Relaxed surfaces of NbGaGe (Fdd2)

Miller indices refer to the conventional cell with roughly a = 9.1 Å, b = 5.0 Å, c = 8.7 Å. A slab's termination, or an adsorbate's site, needn't be the most stable one. Unless it was free, the lattice is the bulk crystal's, which may come from another functional.

A (100) slab (8 Ga, 8 Ge and 8 Nb atoms), relaxed in r2SCAN:
24
Lattice="5.0075 0 0 -2.4193 4.3843 0 0 0 30.349" pbc="T T F"
Ge 1.242 0.512 7.337
Ga 1.274 3.839 7.332
Nb 3.709 2.181 7.539
Nb 1.346 2.194 9.459
Ge 3.774 0.699 9.654
Ga -1.163 3.677 9.675
Ga 0.053 1.498 11.809
Ge 2.564 2.89 11.832
Nb 2.533 0.013 11.88
Nb 0.026 0.014 14.037
Ga 2.536 1.488 14.085
Ge 0.07 2.918 14.068
Ge 1.279 0.725 16.281
Nb -1.184 2.206 16.312
Ga 1.326 3.68 16.264
Ge 3.774 0.698 18.517
Nb 1.324 2.205 18.469
Ga -1.156 3.69 18.54
Ga 0.047 1.484 20.674
Ge 2.564 2.891 20.695
Nb 2.556 0.001 20.89
Nb 2.5 4.373 22.81
Ga 2.483 1.647 23.017
Ge 0.032 2.704 23.012
